Relaxed structures: RuAg6Pd2

In RuAg6Pd2, a fraction x of the Pd atoms was replaced by Ir. Every composition used one cell of 9 atoms with 2 of these sites, and the atoms and the lattice relaxed.

RuAg6Pd2 (Immm), spin-polarized, relaxed in PBEsol (VASP):
{"group": "Immm", "cell": {"a": 4.02, "b": 8.363, "c": 8.47}, "sites": [["Ag", "4i", 0, 0, 0.3358], ["Ag", "8l", 0, 0.3348, 0.3345], ["Pd", "4g", 0, 0.3274, 0], ["Ru", "2a", 0, 0, 0]]}
